Relaxed structures from a DFT study of the reaction BH2* → BH* + H* (decomposition of an adsorbed fragment; the group's H moves to a surface Si atom that is three or more bonds from its site, and its B atom bonds to a surface Si atom that is two bonds from its site) at neighbouring atoms of two dimers in one row (Si-BH2 and Si-H) on otherwise clean Si(001)-2×1

They can include metastable forms and reference structures, such as a clean host or a free molecule. Learned potentials proposed many of the starting structures, and made any amorphous part.

A slab (BH35Si112), relaxed in r2SCAN+rVV10 with the first 64 atoms held:
148
Lattice="15.3748 0 0 0 15.3748 0 0 0 22.5" pbc="T T F"
H 1.922 0.789 6
H 5.766 0.789 6
H 9.609 0.789 6
H 13.453 0.789 6
H 1.922 3.055 6
H 5.766 3.055 6
H 9.609 3.055 6
H 13.453 3.055 6
H 1.922 4.633 6
H 5.766 4.633 6
H 9.609 4.633 6
H 13.453 4.633 6
H 1.922 6.899 6
H 5.766 6.899 6
H 9.609 6.899 6
H 13.453 6.899 6
H 1.922 8.476 6
H 5.766 8.476 6
H 9.609 8.476 6
H 13.453 8.476 6
H 1.922 10.742 6
H 5.766 10.742 6
H 9.609 10.742 6
H 13.453 10.742 6
H 1.922 12.32 6
H 5.766 12.32 6
H 9.609 12.32 6
H 13.453 12.32 6
H 1.922 14.586 6
H 5.766 14.586 6
H 9.609 14.586 6
H 13.453 14.586 6
Si 1.922 1.922 6.968
Si 5.766 1.922 6.968
Si 9.609 1.922 6.968
Si 13.453 1.922 6.968
Si 1.922 5.766 6.968
Si 5.766 5.766 6.968
Si 9.609 5.766 6.968
Si 13.453 5.766 6.968
Si 1.922 9.609 6.968
Si 5.766 9.609 6.968
Si 9.609 9.609 6.968
Si 13.453 9.609 6.968
Si 1.922 13.453 6.968
Si 5.766 13.453 6.968
Si 9.609 13.453 6.968
Si 13.453 13.453 6.968
Si 0 1.922 8.327
Si 3.844 1.922 8.327
Si 7.687 1.922 8.327
Si 11.531 1.922 8.327
Si 0 5.766 8.327
Si 3.844 5.766 8.327
Si 7.687 5.766 8.327
Si 11.531 5.766 8.327
Si 0 9.609 8.327
Si 3.844 9.609 8.327
Si 7.687 9.609 8.327
Si 11.531 9.609 8.327
Si 0 13.453 8.327
Si 3.844 13.453 8.327
Si 7.687 13.453 8.327
Si 11.531 13.453 8.327
Si 3.899 0.002 9.683
Si 7.654 0.001 9.686
Si 11.553 0.005 9.708
Si 15.339 0 9.694
Si 3.862 3.837 9.675
Si 7.648 3.844 9.684
Si 11.578 3.842 9.668
Si 15.335 3.842 9.667
Si 3.879 7.693 9.661
Si 7.658 7.688 9.675
Si 11.577 7.694 9.687
Si 15.343 7.691 9.686
Si 3.881 11.531 9.695
Si 7.658 11.521 9.709
Si 11.556 11.522 9.691
Si 15.328 11.533 9.673
Si 1.942 -0.001 10.939
Si 1.903 3.841 10.94
Si 9.624 3.817 10.927
Si 1.94 7.692 10.937
Si 9.614 7.705 10.946
Si 1.902 11.536 10.938
Si 9.619 11.501 11
Si 9.587 15.372 10.988
Si 5.78 0.001 11.145
Si 5.741 3.817 11.116
Si 13.462 3.836 11.111
Si 5.757 7.71 11.093
Si 13.465 7.701 11.147
Si 13.451 11.544 11.123
Si 13.452 0.003 11.155
Si 5.763 11.539 11.164
Si 9.736 5.755 12.205
Si 1.919 1.92 12.268
Si 9.592 1.941 12.314
Si 1.936 5.768 12.259
Si 1.919 9.612 12.262
Si 9.582 13.441 12.299
Si 1.919 13.454 12.272
Si 5.683 5.77 12.442
Si 9.585 9.554 12.363
Si 13.448 1.939 12.546
Si 13.503 5.754 12.509
Si 13.468 9.636 12.542
Si 5.77 1.925 12.565
Si 5.75 9.595 12.551
Si 13.439 13.448 12.552
Si 5.784 13.468 12.574
Si 7.775 5.816 13.493
Si 3.736 1.809 13.801
Si 0.102 2.038 13.799
Si 11.431 2.065 13.808
Si 11.504 5.633 13.761
Si 0.128 5.656 13.793
Si 3.737 5.88 13.808
Si 3.726 9.505 13.797
Si 0.111 9.732 13.804
Si 0.097 13.345 13.8
Si 11.41 13.36 13.803
Si 7.812 13.499 13.829
Si 3.741 13.569 13.802
Si 7.782 1.909 13.859
Si 7.745 9.601 13.851
Si 11.478 9.774 13.851
Si 0.976 0.003 14.532
Si 10.551 0.028 14.519
Si 2.862 3.84 14.531
Si 0.988 7.696 14.528
Si 10.765 7.696 14.509
Si 2.856 11.542 14.535
Si 8.663 3.975 14.699
Si 8.463 7.622 14.961
Si 8.42 11.544 15.042
Si 8.339 0.016 15.193
Si 3.198 0.002 15.261
Si 0.641 3.848 15.259
Si 10.973 3.883 15.29
Si 3.211 7.696 15.263
Si 0.634 11.54 15.265
Si 10.853 11.566 15.264
B 7.706 5.867 15.608
H 6.541 5.772 15.862
H 8.496 5.23 16.302
H 7.805 11.542 16.403

A slab (BH38Si112, net moment 1 μB), relaxed in r2SCAN+rVV10 with the first 64 atoms held:
151
Lattice="15.3748 0 0 0 15.3748 0 0 0 22.5" pbc="T T F"
H 1.922 0.789 6
H 5.766 0.789 6
H 9.609 0.789 6
H 13.453 0.789 6
H 1.922 3.055 6
H 5.766 3.055 6
H 9.609 3.055 6
H 13.453 3.055 6
H 1.922 4.633 6
H 5.766 4.633 6
H 9.609 4.633 6
H 13.453 4.633 6
H 1.922 6.899 6
H 5.766 6.899 6
H 9.609 6.899 6
H 13.453 6.899 6
H 1.922 8.476 6
H 5.766 8.476 6
H 9.609 8.476 6
H 13.453 8.476 6
H 1.922 10.742 6
H 5.766 10.742 6
H 9.609 10.742 6
H 13.453 10.742 6
H 1.922 12.32 6
H 5.766 12.32 6
H 9.609 12.32 6
H 13.453 12.32 6
H 1.922 14.586 6
H 5.766 14.586 6
H 9.609 14.586 6
H 13.453 14.586 6
Si 1.922 1.922 6.968
Si 5.766 1.922 6.968
Si 9.609 1.922 6.968
Si 13.453 1.922 6.968
Si 1.922 5.766 6.968
Si 5.766 5.766 6.968
Si 9.609 5.766 6.968
Si 13.453 5.766 6.968
Si 1.922 9.609 6.968
Si 5.766 9.609 6.968
Si 9.609 9.609 6.968
Si 13.453 9.609 6.968
Si 1.922 13.453 6.968
Si 5.766 13.453 6.968
Si 9.609 13.453 6.968
Si 13.453 13.453 6.968
Si 0 1.922 8.327
Si 3.844 1.922 8.327
Si 7.687 1.922 8.327
Si 11.531 1.922 8.327
Si 0 5.766 8.327
Si 3.844 5.766 8.327
Si 7.687 5.766 8.327
Si 11.531 5.766 8.327
Si 0 9.609 8.327
Si 3.844 9.609 8.327
Si 7.687 9.609 8.327
Si 11.531 9.609 8.327
Si 0 13.453 8.327
Si 3.844 13.453 8.327
Si 7.687 13.453 8.327
Si 11.531 13.453 8.327
Si 3.876 0 9.685
Si 7.647 0.003 9.691
Si 11.557 0.007 9.707
Si 15.35 -0.001 9.687
Si 3.858 3.837 9.675
Si 7.646 3.845 9.686
Si 11.584 3.842 9.67
Si 15.352 3.842 9.676
Si 3.865 7.692 9.666
Si 7.657 7.686 9.679
Si 11.592 7.691 9.682
Si 15.36 7.689 9.682
Si 3.868 11.53 9.693
Si 7.636 11.529 9.692
Si 11.56 11.524 9.687
Si 15.34 11.531 9.68
Si 9.626 3.847 10.927
Si 9.626 7.715 10.936
Si 9.587 0.012 10.992
Si 1.916 3.841 10.966
Si 1.934 7.69 10.964
Si 1.909 11.532 10.965
Si 9.597 11.517 10.955
Si 1.929 15.371 10.965
Si 5.739 3.819 11.115
Si 13.466 3.841 11.115
Si 5.751 7.704 11.092
Si 13.483 7.697 11.132
Si 13.45 11.53 11.123
Si 5.764 15.368 11.136
Si 13.463 15.371 11.138
Si 5.753 11.532 11.155
Si 9.751 5.778 12.216
Si 1.918 1.919 12.283
Si 9.576 1.969 12.313
Si 1.943 5.766 12.278
Si 1.916 9.61 12.283
Si 9.593 9.596 12.301
Si 9.57 13.437 12.283
Si 1.917 13.451 12.285
Si 5.666 5.768 12.45
Si 5.724 1.916 12.549
Si 13.497 1.925 12.527
Si 13.54 5.762 12.509
Si 5.726 9.589 12.541
Si 13.479 9.618 12.538
Si 13.477 13.446 12.536
Si 5.746 13.457 12.56
Si 7.774 5.785 13.487
Si 11.526 5.777 13.745
Si 3.716 1.81 13.812
Si 7.735 1.875 13.837
Si 0.119 2.03 13.813
Si 11.465 1.965 13.766
Si 0.148 5.661 13.805
Si 3.731 5.873 13.825
Si 3.719 9.503 13.808
Si 7.752 9.552 13.799
Si 11.434 9.623 13.761
Si 0.112 9.715 13.811
Si 0.11 13.345 13.811
Si 11.432 13.394 13.763
Si 7.783 13.474 13.802
Si 3.724 13.558 13.811
Si 10.489 0 14.541
Si 2.869 3.84 14.529
Si 0.989 7.693 14.526
Si 2.863 11.532 14.525
Si 0.97 15.372 14.526
Si 8.47 3.947 14.744
Si 8.494 7.589 14.927
Si 10.844 3.888 14.957
Si 10.881 7.677 14.957
Si 8.358 11.507 15.007
Si 10.765 11.508 15.011
Si 8.283 15.363 15.178
Si 0.646 3.847 15.269
Si 3.21 7.695 15.274
Si 0.642 11.529 15.26
Si 3.189 15.37 15.264
B 7.691 5.859 15.631
H 6.535 5.778 15.918
H 11.241 3.899 16.394
H 8.555 5.394 16.359
H 11.361 7.657 16.369
H 7.847 11.505 16.409
H 11.317 11.528 16.396

A slab (BH35Si112), relaxed in r2SCAN+rVV10 with the first 64 atoms held:
148
Lattice="15.3748 0 0 0 15.3748 0 0 0 22.5" pbc="T T F"
H 1.922 0.789 6
H 5.766 0.789 6
H 9.609 0.789 6
H 13.453 0.789 6
H 1.922 3.055 6
H 5.766 3.055 6
H 9.609 3.055 6
H 13.453 3.055 6
H 1.922 4.633 6
H 5.766 4.633 6
H 9.609 4.633 6
H 13.453 4.633 6
H 1.922 6.899 6
H 5.766 6.899 6
H 9.609 6.899 6
H 13.453 6.899 6
H 1.922 8.476 6
H 5.766 8.476 6
H 9.609 8.476 6
H 13.453 8.476 6
H 1.922 10.742 6
H 5.766 10.742 6
H 9.609 10.742 6
H 13.453 10.742 6
H 1.922 12.32 6
H 5.766 12.32 6
H 9.609 12.32 6
H 13.453 12.32 6
H 1.922 14.586 6
H 5.766 14.586 6
H 9.609 14.586 6
H 13.453 14.586 6
Si 1.922 1.922 6.968
Si 5.766 1.922 6.968
Si 9.609 1.922 6.968
Si 13.453 1.922 6.968
Si 1.922 5.766 6.968
Si 5.766 5.766 6.968
Si 9.609 5.766 6.968
Si 13.453 5.766 6.968
Si 1.922 9.609 6.968
Si 5.766 9.609 6.968
Si 9.609 9.609 6.968
Si 13.453 9.609 6.968
Si 1.922 13.453 6.968
Si 5.766 13.453 6.968
Si 9.609 13.453 6.968
Si 13.453 13.453 6.968
Si 0 1.922 8.327
Si 3.844 1.922 8.327
Si 7.687 1.922 8.327
Si 11.531 1.922 8.327
Si 0 5.766 8.327
Si 3.844 5.766 8.327
Si 7.687 5.766 8.327
Si 11.531 5.766 8.327
Si 0 9.609 8.327
Si 3.844 9.609 8.327
Si 7.687 9.609 8.327
Si 11.531 9.609 8.327
Si 0 13.453 8.327
Si 3.844 13.453 8.327
Si 7.687 13.453 8.327
Si 11.531 13.453 8.327
Si 3.897 0.002 9.682
Si 7.653 0.001 9.686
Si 11.55 0.005 9.708
Si 15.341 0.002 9.69
Si 3.863 3.835 9.676
Si 7.654 3.843 9.689
Si 11.574 3.841 9.672
Si 15.329 3.842 9.672
Si 3.885 7.693 9.661
Si 7.671 7.688 9.681
Si 11.584 7.693 9.687
Si 15.349 7.688 9.686
Si 3.879 11.53 9.695
Si 7.645 11.528 9.695
Si 11.549 11.524 9.687
Si 15.326 11.531 9.672
Si 1.941 0 10.939
Si 1.902 3.841 10.94
Si 9.626 3.839 10.943
Si 1.945 7.688 10.937
Si 1.901 11.532 10.938
Si 9.584 0.016 10.991
Si 9.63 7.708 10.957
Si 9.598 11.516 10.974
Si 5.778 0.003 11.143
Si 13.454 0.01 11.148
Si 5.743 3.814 11.116
Si 13.455 3.84 11.121
Si 5.763 7.702 11.092
Si 13.472 7.685 11.145
Si 13.444 11.534 11.119
Si 5.762 11.531 11.164
Si 9.754 5.771 12.234
Si 1.918 1.92 12.269
Si 9.586 1.953 12.326
Si 1.939 5.766 12.262
Si 1.921 9.61 12.263
Si 9.587 9.597 12.326
Si 9.567 13.444 12.283
Si 1.92 13.453 12.266
Si 5.696 5.764 12.446
Si 13.486 5.75 12.534
Si 13.473 9.622 12.531
Si 13.463 13.448 12.531
Si 5.772 1.922 12.57
Si 13.445 1.937 12.551
Si 5.756 9.582 12.552
Si 5.773 13.465 12.563
Si 7.789 5.784 13.502
Si 3.735 1.807 13.8
Si 0.101 2.038 13.802
Si 11.429 2.066 13.822
Si 0.126 5.654 13.794
Si 11.488 5.651 13.799
Si 3.745 5.874 13.807
Si 3.731 9.496 13.799
Si 7.765 9.542 13.84
Si 11.454 9.629 13.781
Si 0.111 9.721 13.801
Si 0.105 13.343 13.799
Si 11.43 13.421 13.762
Si 7.797 13.505 13.821
Si 3.737 13.565 13.8
Si 7.779 1.901 13.877
Si 0.978 0.004 14.532
Si 10.522 0.05 14.536
Si 2.866 3.839 14.534
Si 0.994 7.688 14.53
Si 2.859 11.533 14.533
Si 8.663 3.958 14.713
Si 10.87 7.642 14.852
Si 8.516 7.586 14.982
Si 8.353 11.524 15.01
Si 10.754 11.529 14.964
Si 8.314 0.002 15.217
Si 0.643 3.847 15.26
Si 10.971 3.875 15.296
Si 3.217 7.689 15.265
Si 0.635 11.532 15.26
Si 3.2 15.373 15.26
B 7.683 5.871 15.616
H 6.514 5.769 15.843
H 8.459 5.216 16.312
H 7.861 11.532 16.418

A slab (BH35Si112), relaxed in r2SCAN+rVV10 with the first 64 atoms held:
148
Lattice="15.3748 0 0 0 15.3748 0 0 0 22.5" pbc="T T F"
H 1.922 0.789 6
H 5.766 0.789 6
H 9.609 0.789 6
H 13.453 0.789 6
H 1.922 3.055 6
H 5.766 3.055 6
H 9.609 3.055 6
H 13.453 3.055 6
H 1.922 4.633 6
H 5.766 4.633 6
H 9.609 4.633 6
H 13.453 4.633 6
H 1.922 6.899 6
H 5.766 6.899 6
H 9.609 6.899 6
H 13.453 6.899 6
H 1.922 8.476 6
H 5.766 8.476 6
H 9.609 8.476 6
H 13.453 8.476 6
H 1.922 10.742 6
H 5.766 10.742 6
H 9.609 10.742 6
H 13.453 10.742 6
H 1.922 12.32 6
H 5.766 12.32 6
H 9.609 12.32 6
H 13.453 12.32 6
H 1.922 14.586 6
H 5.766 14.586 6
H 9.609 14.586 6
H 13.453 14.586 6
Si 1.922 1.922 6.968
Si 5.766 1.922 6.968
Si 9.609 1.922 6.968
Si 13.453 1.922 6.968
Si 1.922 5.766 6.968
Si 5.766 5.766 6.968
Si 9.609 5.766 6.968
Si 13.453 5.766 6.968
Si 1.922 9.609 6.968
Si 5.766 9.609 6.968
Si 9.609 9.609 6.968
Si 13.453 9.609 6.968
Si 1.922 13.453 6.968
Si 5.766 13.453 6.968
Si 9.609 13.453 6.968
Si 13.453 13.453 6.968
Si 0 1.922 8.327
Si 3.844 1.922 8.327
Si 7.687 1.922 8.327
Si 11.531 1.922 8.327
Si 0 5.766 8.327
Si 3.844 5.766 8.327
Si 7.687 5.766 8.327
Si 11.531 5.766 8.327
Si 0 9.609 8.327
Si 3.844 9.609 8.327
Si 7.687 9.609 8.327
Si 11.531 9.609 8.327
Si 0 13.453 8.327
Si 3.844 13.453 8.327
Si 7.687 13.453 8.327
Si 11.531 13.453 8.327
Si 3.906 0.004 9.687
Si 7.669 0.004 9.697
Si 11.549 0.007 9.715
Si 15.345 0 9.69
Si 3.859 3.835 9.671
Si 7.653 3.843 9.687
Si 11.568 3.837 9.671
Si 15.33 3.841 9.67
Si 3.883 7.696 9.658
Si 7.667 7.69 9.674
Si 11.585 7.695 9.681
Si 15.356 7.69 9.68
Si 3.875 11.527 9.696
Si 7.641 11.526 9.695
Si 11.54 11.523 9.694
Si 15.318 11.531 9.676
Si 1.946 -0.001 10.938
Si 1.902 3.842 10.938
Si 9.623 3.827 10.944
Si 1.948 7.691 10.937
Si 9.628 7.707 10.941
Si 1.895 11.532 10.938
Si 9.595 0.023 11.026
Si 9.584 11.5 10.984
Si 13.46 0 11.149
Si 5.737 3.82 11.106
Si 13.452 3.837 11.114
Si 5.76 7.713 11.084
Si 13.48 7.696 11.128
Si 13.435 11.529 11.126
Si 5.793 0.012 11.154
Si 5.759 11.519 11.164
Si 9.713 5.767 12.203
Si 1.924 1.921 12.265
Si 1.945 5.766 12.259
Si 1.918 9.611 12.266
Si 9.571 9.578 12.332
Si 9.588 13.431 12.292
Si 1.918 13.453 12.266
Si 9.575 1.968 12.364
Si 5.707 5.776 12.421
Si 13.47 1.934 12.544
Si 13.516 5.76 12.501
Si 13.458 9.615 12.539
Si 13.455 13.441 12.544
Si 5.77 1.942 12.579
Si 5.768 9.576 12.568
Si 5.757 13.458 12.553
Si 7.788 5.773 13.473
Si 11.501 5.777 13.718
Si 3.734 1.812 13.802
Si 0.116 2.038 13.803
Si 11.454 1.953 13.809
Si 0.135 5.657 13.788
Si 3.761 5.876 13.793
Si 3.732 9.495 13.799
Si 11.427 9.594 13.781
Si 0.104 9.72 13.802
Si 0.104 13.343 13.802
Si 7.781 13.422 13.801
Si 11.417 13.417 13.775
Si 3.731 13.562 13.802
Si 7.764 2.07 13.911
Si 7.771 9.484 13.885
Si 0.985 0.001 14.535
Si 2.868 3.849 14.528
Si 0.999 7.692 14.527
Si 2.856 11.528 14.535
Si 8.454 0.03 14.875
Si 10.751 0 14.865
Si 10.833 3.906 14.917
Si 8.479 7.495 15.043
Si 10.863 7.647 14.969
Si 8.376 11.479 15.033
Si 10.772 11.503 14.963
Si 8.473 4.061 15.063
Si 3.208 0 15.263
Si 0.645 3.853 15.261
Si 3.222 7.684 15.259
Si 0.632 11.531 15.26
B 7.617 5.781 15.594
H 6.433 5.78 15.784
H 11.415 7.619 16.355
H 7.872 11.527 16.435

A slab (BH35Si112), relaxed in r2SCAN+rVV10 with the first 64 atoms held:
148
Lattice="15.3748 0 0 0 15.3748 0 0 0 22.5" pbc="T T F"
H 1.922 0.789 6
H 5.766 0.789 6
H 9.609 0.789 6
H 13.453 0.789 6
H 1.922 3.055 6
H 5.766 3.055 6
H 9.609 3.055 6
H 13.453 3.055 6
H 1.922 4.633 6
H 5.766 4.633 6
H 9.609 4.633 6
H 13.453 4.633 6
H 1.922 6.899 6
H 5.766 6.899 6
H 9.609 6.899 6
H 13.453 6.899 6
H 1.922 8.476 6
H 5.766 8.476 6
H 9.609 8.476 6
H 13.453 8.476 6
H 1.922 10.742 6
H 5.766 10.742 6
H 9.609 10.742 6
H 13.453 10.742 6
H 1.922 12.32 6
H 5.766 12.32 6
H 9.609 12.32 6
H 13.453 12.32 6
H 1.922 14.586 6
H 5.766 14.586 6
H 9.609 14.586 6
H 13.453 14.586 6
Si 1.922 1.922 6.968
Si 5.766 1.922 6.968
Si 9.609 1.922 6.968
Si 13.453 1.922 6.968
Si 1.922 5.766 6.968
Si 5.766 5.766 6.968
Si 9.609 5.766 6.968
Si 13.453 5.766 6.968
Si 1.922 9.609 6.968
Si 5.766 9.609 6.968
Si 9.609 9.609 6.968
Si 13.453 9.609 6.968
Si 1.922 13.453 6.968
Si 5.766 13.453 6.968
Si 9.609 13.453 6.968
Si 13.453 13.453 6.968
Si 0 1.922 8.327
Si 3.844 1.922 8.327
Si 7.687 1.922 8.327
Si 11.531 1.922 8.327
Si 0 5.766 8.327
Si 3.844 5.766 8.327
Si 7.687 5.766 8.327
Si 11.531 5.766 8.327
Si 0 9.609 8.327
Si 3.844 9.609 8.327
Si 7.687 9.609 8.327
Si 11.531 9.609 8.327
Si 0 13.453 8.327
Si 3.844 13.453 8.327
Si 7.687 13.453 8.327
Si 11.531 13.453 8.327
Si 3.897 0.004 9.687
Si 7.661 0.003 9.696
Si 11.536 0.006 9.707
Si 15.34 0 9.681
Si 3.86 3.835 9.67
Si 7.655 3.841 9.681
Si 11.574 3.837 9.674
Si 15.352 3.843 9.68
Si 3.863 7.696 9.663
Si 7.663 7.689 9.677
Si 11.572 7.696 9.677
Si 15.344 7.69 9.672
Si 3.88 11.527 9.697
Si 7.649 11.529 9.692
Si 11.547 11.523 9.698
Si 15.343 11.529 9.687
Si 1.93 -0.001 10.934
Si 9.623 3.827 10.939
Si 1.917 7.689 10.943
Si 9.587 0.022 11.022
Si 1.921 3.85 10.967
Si 9.624 7.706 10.95
Si 1.918 11.523 10.968
Si 9.59 11.506 10.988
Si 13.448 -0.001 11.126
Si 5.742 3.81 11.095
Si 13.467 3.838 11.113
Si 5.751 7.714 11.079
Si 13.465 7.696 11.114
Si 13.451 11.53 11.127
Si 5.785 0.012 11.153
Si 5.771 11.528 11.157
Si 9.709 5.763 12.211
Si 1.961 1.914 12.265
Si 1.951 5.78 12.277
Si 1.929 9.595 12.28
Si 9.567 9.58 12.338
Si 9.587 13.436 12.298
Si 1.958 13.46 12.267
Si 9.571 1.969 12.354
Si 5.715 5.767 12.398
Si 13.453 1.922 12.527
Si 13.506 5.767 12.494
Si 13.455 9.609 12.531
Si 13.442 13.454 12.531
Si 5.766 1.938 12.579
Si 5.784 9.583 12.552
Si 5.755 13.462 12.556
Si 7.778 5.762 13.468
Si 11.506 5.764 13.724
Si 3.733 1.826 13.806
Si 0.107 1.943 13.765
Si 11.444 1.951 13.798
Si 0.126 5.783 13.771
Si 3.777 5.786 13.76
Si 0.102 9.591 13.781
Si 3.752 9.585 13.765
Si 11.438 9.612 13.783
Si 0.1 13.432 13.766
Si 7.776 13.425 13.801
Si 11.42 13.426 13.786
Si 3.733 13.552 13.808
Si 7.762 2.074 13.901
Si 7.768 9.492 13.886
Si 1.094 -0.001 14.56
Si 8.452 0.034 14.87
Si 10.756 0.005 14.873
Si 3.14 3.826 14.855
Si 0.826 3.855 14.879
Si 10.839 3.896 14.93
Si 10.825 7.653 14.887
Si 0.816 11.521 14.881
Si 3.128 11.55 14.856
Si 8.468 7.495 15.034
Si 0.762 7.685 14.956
Si 3.159 7.683 15.004
Si 8.378 11.485 15.031
Si 10.778 11.512 14.968
Si 8.476 4.057 15.06
Si 3.303 0.002 15.272
B 7.616 5.778 15.585
H 6.434 5.776 15.788
H 3.694 7.681 16.395
H 7.882 11.531 16.436

A slab (BH35Si112), relaxed in r2SCAN+rVV10 with the first 64 atoms held:
148
Lattice="15.3748 0 0 0 15.3748 0 0 0 22.5" pbc="T T F"
H 1.922 0.789 6
H 5.766 0.789 6
H 9.609 0.789 6
H 13.453 0.789 6
H 1.922 3.055 6
H 5.766 3.055 6
H 9.609 3.055 6
H 13.453 3.055 6
H 1.922 4.633 6
H 5.766 4.633 6
H 9.609 4.633 6
H 13.453 4.633 6
H 1.922 6.899 6
H 5.766 6.899 6
H 9.609 6.899 6
H 13.453 6.899 6
H 1.922 8.476 6
H 5.766 8.476 6
H 9.609 8.476 6
H 13.453 8.476 6
H 1.922 10.742 6
H 5.766 10.742 6
H 9.609 10.742 6
H 13.453 10.742 6
H 1.922 12.32 6
H 5.766 12.32 6
H 9.609 12.32 6
H 13.453 12.32 6
H 1.922 14.586 6
H 5.766 14.586 6
H 9.609 14.586 6
H 13.453 14.586 6
Si 1.922 1.922 6.968
Si 5.766 1.922 6.968
Si 9.609 1.922 6.968
Si 13.453 1.922 6.968
Si 1.922 5.766 6.968
Si 5.766 5.766 6.968
Si 9.609 5.766 6.968
Si 13.453 5.766 6.968
Si 1.922 9.609 6.968
Si 5.766 9.609 6.968
Si 9.609 9.609 6.968
Si 13.453 9.609 6.968
Si 1.922 13.453 6.968
Si 5.766 13.453 6.968
Si 9.609 13.453 6.968
Si 13.453 13.453 6.968
Si 0 1.922 8.327
Si 3.844 1.922 8.327
Si 7.687 1.922 8.327
Si 11.531 1.922 8.327
Si 0 5.766 8.327
Si 3.844 5.766 8.327
Si 7.687 5.766 8.327
Si 11.531 5.766 8.327
Si 0 9.609 8.327
Si 3.844 9.609 8.327
Si 7.687 9.609 8.327
Si 11.531 9.609 8.327
Si 0 13.453 8.327
Si 3.844 13.453 8.327
Si 7.687 13.453 8.327
Si 11.531 13.453 8.327
Si 3.904 0.004 9.686
Si 7.659 0.003 9.693
Si 11.544 0.006 9.714
Si 15.346 0 9.689
Si 3.864 3.834 9.673
Si 7.654 3.843 9.688
Si 11.573 3.838 9.668
Si 15.333 3.841 9.67
Si 3.881 7.696 9.656
Si 7.666 7.689 9.675
Si 11.583 7.696 9.682
Si 15.355 7.69 9.681
Si 3.879 11.528 9.699
Si 7.643 11.528 9.698
Si 11.541 11.522 9.693
Si 15.321 11.531 9.676
Si 1.945 -0.001 10.94
Si 1.905 3.841 10.937
Si 9.63 3.83 10.938
Si 1.947 7.69 10.938
Si 9.628 7.706 10.943
Si 1.898 11.532 10.938
Si 9.584 0.019 11.017
Si 9.589 11.502 10.988
Si 13.457 -0.001 11.143
Si 5.741 3.814 11.113
Si 13.455 3.839 11.111
Si 5.757 7.713 11.081
Si 13.478 7.696 11.13
Si 13.435 11.528 11.126
Si 5.786 0.011 11.155
Si 5.764 11.525 11.172
Si 9.713 5.765 12.208
Si 1.923 1.921 12.266
Si 9.552 1.969 12.348
Si 1.944 5.765 12.259
Si 1.916 9.611 12.266
Si 9.566 9.578 12.333
Si 9.564 13.434 12.3
Si 1.919 13.452 12.268
Si 5.704 5.777 12.416
Si 13.474 1.931 12.535
Si 13.514 5.758 12.505
Si 13.455 9.616 12.542
Si 13.46 13.444 12.54
Si 5.781 1.934 12.587
Si 5.766 9.575 12.565
Si 5.77 13.465 12.566
Si 7.783 5.772 13.47
Si 11.5 5.776 13.726
Si 3.736 1.812 13.8
Si 0.115 2.039 13.804
Si 11.452 1.973 13.79
Si 0.135 5.657 13.789
Si 3.76 5.876 13.792
Si 3.731 9.496 13.798
Si 11.42 9.596 13.783
Si 0.102 9.72 13.803
Si 0.105 13.342 13.803
Si 11.427 13.399 13.783
Si 7.788 13.491 13.833
Si 3.734 13.563 13.803
Si 7.777 1.988 13.925
Si 7.765 9.486 13.885
Si 0.98 0.001 14.536
Si 2.869 3.847 14.527
Si 0.998 7.692 14.527
Si 2.856 11.53 14.535
Si 10.489 0.007 14.567
Si 10.786 3.905 14.907
Si 8.427 4.035 15.045
Si 8.468 7.489 15.046
Si 10.855 7.647 14.973
Si 8.336 11.501 15.02
Si 10.735 11.501 14.96
Si 8.284 0.019 15.191
Si 3.202 0.001 15.259
Si 0.645 3.853 15.263
Si 3.221 7.684 15.257
Si 0.631 11.53 15.263
B 7.606 5.772 15.591
H 6.421 5.782 15.776
H 11.409 7.623 16.359
H 7.853 11.526 16.431
